Relaxed crystal structures

ScSe3 (Cmcm), relaxed in r2SCAN:
{"group": "Cmcm", "cell": {"a": 3.798, "b": 23.918, "c": 3.817}, "sites": [["Sc", "4c", 0, 0.1736, 0.25], ["Se", "4c", 0, 0.2924, 0.25], ["Se", "4c", 0, 0.5785, 0.25], ["Se", "4c", 0, 0.9216, 0.25]]}
